Relaxed surfaces of Rb6Cr7Te10 (Amm2)

Miller indices refer to the conventional cell with roughly a = 15.8 Å, b = 15.2 Å, c = 6.7 Å. A slab's termination, or an adsorbate's site, needn't be the most stable one. Unless it was free, the lattice is the bulk crystal's, which may come from another functional.

A (010) slab (28 Cr, 24 Rb and 40 Te atoms), relaxed in r2SCAN:
92
Lattice="6.5943 0 0 0 31.7964 0 0 0 28.8481" pbc="T T F"
Rb 3.321 5.686 8.036
Rb 3.321 10.212 8.036
Rb 3.321 21.584 8.036
Rb 3.321 26.111 8.036
Rb 0.03 0 8.058
Rb 0.03 15.898 8.058
Te 3.37 1.945 8.623
Te 0.072 4.027 8.646
Te 6.46 7.949 8.556
Te 0.072 11.872 8.646
Te 3.37 13.954 8.623
Te 3.37 17.843 8.623
Te 0.072 19.925 8.646
Te 6.46 23.847 8.556
Te 0.072 27.77 8.646
Te 3.37 29.852 8.623
Cr 3.163 0 10.512
Cr 1.663 2.875 10.525
Cr 4.982 3.042 10.527
Cr 6.502 6.05 10.518
Cr 6.502 9.849 10.518
Cr 4.982 12.856 10.527
Cr 1.663 13.023 10.525
Cr 3.163 15.898 10.512
Cr 1.663 18.773 10.525
Cr 4.982 18.94 10.527
Cr 6.502 21.948 10.518
Cr 6.502 25.747 10.518
Cr 4.982 28.754 10.527
Cr 1.663 28.921 10.525
Te 3.371 1.928 12.415
Te 0.076 4.037 12.393
Te 0.076 11.861 12.393
Te 3.371 13.97 12.415
Te 3.371 17.826 12.415
Te 0.076 19.935 12.393
Te 0.076 27.759 12.393
Te 3.371 29.869 12.415
Te 6.521 7.949 12.49
Te 6.521 23.847 12.49
Rb 0.041 0 13.061
Rb 3.318 5.769 13.112
Rb 3.318 10.129 13.112
Rb 0.041 15.898 13.061
Rb 3.318 21.668 13.112
Rb 3.318 26.027 13.112
Rb 0.021 5.769 15.736
Rb 0.021 10.129 15.736
Rb 0.021 21.668 15.736
Rb 0.021 26.027 15.736
Rb 3.338 0 15.787
Rb 3.338 15.898 15.787
Te 0.074 1.928 16.433
Te 3.224 7.949 16.358
Te 0.074 13.97 16.433
Te 0.074 17.826 16.433
Te 3.224 23.847 16.358
Te 0.074 29.869 16.433
Te 3.373 4.037 16.455
Te 3.373 11.861 16.455
Te 3.373 19.935 16.455
Te 3.373 27.759 16.455
Cr 6.46 0 18.336
Cr 4.96 2.875 18.323
Cr 1.685 3.042 18.321
Cr 3.205 6.05 18.33
Cr 3.205 9.849 18.33
Cr 1.685 12.856 18.321
Cr 4.96 13.023 18.323
Cr 6.46 15.898 18.336
Cr 4.96 18.773 18.323
Cr 1.685 18.94 18.321
Cr 3.205 21.948 18.33
Cr 3.205 25.747 18.33
Cr 1.685 28.754 18.321
Cr 4.96 28.921 18.323
Te 0.073 1.945 20.226
Te 3.37 4.027 20.202
Te 3.37 11.872 20.202
Te 0.073 13.954 20.226
Te 0.073 17.843 20.226
Te 3.37 19.925 20.202
Te 3.37 27.77 20.202
Te 0.073 29.852 20.226
Te 3.163 7.949 20.292
Te 3.163 23.847 20.292
Rb 3.327 0 20.79
Rb 0.024 5.686 20.812
Rb 0.024 10.212 20.812
Rb 3.327 15.898 20.79
Rb 0.024 21.584 20.812
Rb 0.024 26.111 20.812

A (140) slab (28 Cr, 24 Rb and 40 Te atoms), relaxed in r2SCAN with the first 46 atoms held:
92
Lattice="6.5943 0 0 3.2972 32.7369 0 0 0 32.7982" pbc="T T F"
Te 6.664 31.307 13.027
Te 6.664 14.963 13.127
Cr 3.217 23.176 13.067
Rb 6.628 0.601 13.177
Rb 6.611 11.075 13.376
Te 3.369 29.256 13.498
Te 3.369 12.926 13.657
Cr 4.962 20.092 13.822
Cr 8.269 20.259 13.781
Rb 6.611 6.847 14.412
Te 3.22 9.105 14.481
Cr 6.453 17.295 14.507
Te 3.22 25.486 14.534
Rb 6.611 27.744 14.603
Cr 1.675 14.332 15.234
Cr 4.962 14.499 15.193
Te 3.369 21.665 15.358
Te 3.369 5.335 15.517
Rb 6.611 23.515 15.639
Rb 3.331 1.253 15.838
Cr 3.217 11.415 15.948
Te 6.664 19.628 15.888
Te 6.664 3.284 15.988
Cr 3.217 7.735 16.85
Te 6.664 15.865 16.81
Te 3.367 32.258 16.91
Rb 3.331 17.896 16.96
Rb 3.313 28.371 17.16
Te 3.369 13.814 17.282
Te 6.666 30.222 17.44
Cr 4.962 4.651 17.606
Cr 1.675 4.817 17.565
Rb 3.313 24.142 18.196
Cr 6.453 1.854 18.291
Te 3.22 10.045 18.317
Te 6.517 26.4 18.264
Rb 6.611 12.303 18.386
Cr 4.972 31.627 19.017
Cr 8.259 31.794 18.976
Te 3.369 6.223 19.142
Te 6.666 22.63 19.3
Rb 6.611 8.074 19.422
Rb 6.628 18.548 19.621
Te 6.664 4.186 19.671
Cr 6.514 28.71 19.732
Te 3.367 20.579 19.772
Te 6.7 3.868 8.136
Rb 3.34 32.334 8.3
Te 3.388 1.582 8.489
Te 6.671 30.465 9.336
Rb 6.636 26.681 9.608
Cr 6.495 5.947 9.809
Te 3.373 28.387 9.855
Cr 1.694 2.912 10.135
Cr 4.987 3.079 10.097
Cr 3.18 0.048 10.734
Rb 6.613 22.266 10.736
Te 3.174 24.548 10.705
Te 6.541 8.412 10.786
Rb 3.26 10.045 10.841
Cr 8.285 29.808 11.44
Cr 4.957 29.963 11.401
Te 3.368 20.762 11.725
Te 6.684 4.299 11.857
Rb 3.314 6.152 11.909
Rb 3.324 16.794 12.11
Te 3.388 2.333 12.185
Te 6.664 18.728 12.2
Cr 3.212 26.861 12.155
Te 0.069 0.422 20.598
Te 3.388 16.816 20.614
Cr 6.51 25.026 20.643
Rb 3.324 2.355 20.688
Rb 3.315 12.997 20.889
Te 6.684 14.852 20.94
Te 6.665 31.124 21.073
Cr 8.254 21.923 21.397
Cr 4.988 22.078 21.358
Rb 3.26 9.105 21.958
Te 6.541 10.739 22.012
Cr 3.18 19.101 22.065
Te 6.473 27.339 22.093
Rb 3.317 29.619 22.062
Cr 4.988 16.07 22.702
Cr 1.695 16.235 22.663
Te 6.67 23.499 22.943
Cr 6.498 13.204 22.988
Rb 3.339 25.205 23.19
Te 3.373 21.421 23.463
Te 3.388 17.567 24.308
Rb 6.637 19.551 24.498
Te 6.7 15.282 24.663

A (120) slab (28 Cr, 24 Rb and 40 Te atoms), relaxed in r2SCAN with the first 32 atoms held:
92
Lattice="6.5943 0 0 0 35.4087 0 0 0 29.8036" pbc="T T F"
Cr 1.675 14.965 12.746
Cr 4.962 15.119 12.671
Cr 4.972 32.669 12.746
Cr 1.665 32.823 12.671
Te 3.22 9.697 13.128
Te 6.517 27.401 13.128
Rb 0.016 7.477 13.544
Rb 3.313 25.181 13.544
Rb 0.033 1.111 13.672
Rb 3.331 18.816 13.672
Te 0.07 16.799 13.959
Te 3.367 34.504 13.959
Cr 3.217 12.267 14.068
Cr 6.514 29.972 14.068
Te 3.369 6.236 14.946
Te 3.369 14.896 14.858
Te 0.072 23.94 14.946
Te 0.072 32.601 14.858
Cr 3.217 8.865 15.735
Cr 6.514 26.569 15.735
Te 0.07 4.333 15.845
Te 3.367 22.037 15.845
Rb 3.331 2.317 16.132
Rb 0.033 20.021 16.132
Rb 0.016 13.656 16.26
Rb 3.313 31.36 16.26
Te 3.22 11.435 16.675
Te 6.517 29.14 16.675
Cr 4.962 6.014 17.133
Cr 1.675 6.168 17.057
Cr 1.665 23.718 17.133
Cr 4.972 23.872 17.057
Te 0.098 3.234 8.05
Te 3.395 20.938 8.05
Te 3.382 1.063 8.88
Te 0.085 18.767 8.88
Rb 3.338 16.888 9.091
Rb 0.041 34.593 9.091
Cr 6.494 5.622 9.256
Cr 3.197 23.326 9.256
Rb 3.24 9.894 9.385
Rb 6.538 27.599 9.385
Te 6.525 8.23 9.708
Te 3.228 25.934 9.708
Cr 4.981 2.876 10.133
Cr 1.684 20.58 10.133
Cr 1.694 2.728 10.202
Cr 4.991 20.432 10.202
Te 0.072 15.16 10.545
Te 3.369 32.864 10.545
Rb 3.307 6.29 11.248
Rb 0.01 23.995 11.248
Cr 3.184 0.036 11.396
Cr 6.481 17.741 11.396
Te 3.363 13.244 11.485
Te 0.065 30.948 11.485
Te 0.084 4.431 11.601
Te 3.381 22.135 11.601
Rb 6.585 11.394 11.801
Rb 3.288 29.099 11.801
Te 3.383 2.578 12.33
Te 0.086 20.282 12.33
Te 0.086 0.85 17.474
Te 3.383 18.555 17.474
Rb 6.585 9.738 18.003
Rb 3.288 27.442 18.003
Te 0.084 16.702 18.203
Te 3.381 34.406 18.203
Te 3.363 7.889 18.319
Te 0.065 25.593 18.319
Cr 6.481 3.392 18.407
Cr 3.184 21.096 18.407
Rb 3.307 14.842 18.556
Rb 0.01 32.547 18.556
Te 0.072 5.972 19.259
Te 3.369 23.677 19.259
Cr 4.991 0.7 19.602
Cr 1.694 18.404 19.602
Cr 1.684 0.552 19.67
Cr 4.981 18.256 19.67
Te 6.525 12.903 20.096
Te 3.228 30.607 20.096
Rb 3.24 11.238 20.418
Rb 6.538 28.942 20.418
Cr 6.494 15.51 20.547
Cr 3.197 33.215 20.547
Rb 3.338 4.244 20.713
Rb 0.041 21.948 20.713
Te 0.085 2.365 20.924
Te 3.382 20.069 20.924
Te 3.395 0.194 21.754
Te 0.098 17.898 21.754
